Relaxed surfaces of As2S2Te (Cmc21)

Miller indices refer to the conventional cell with roughly a = 11.4 Å, b = 6.2 Å, c = 7.7 Å. A slab's termination, or an adsorbate's site, needn't be the most stable one. Unless it was free, the lattice is the bulk crystal's, which may come from another functional.

A (001) slab (8 As, 8 S and 4 Te atoms), relaxed in r2SCAN+rVV10 with the first 10 atoms held:
20
Lattice="6.1633 0 0 3.0817 5.7056 0 0 0 27.4652" pbc="T T F"
As 3.069 2.001 11.097
As 6.151 3.705 11.097
S 5 2.082 12.291
S 8.081 3.624 12.291
Te 1.96 0 12.4
As 3.094 2.001 15.065
As 6.176 3.705 15.065
S 1.164 2.082 16.258
S 4.245 3.624 16.258
Te 4.203 0 16.368
As 3.184 1.985 6.906
As 6.266 3.721 6.906
S 1.243 2.116 8.066
S 4.325 3.59 8.066
Te 4.188 0 8.31
As 3.058 2.031 19.27
As 6.139 3.674 19.27
Te 2.018 0 20.539
S 4.942 2.146 20.5
S 8.024 3.559 20.5
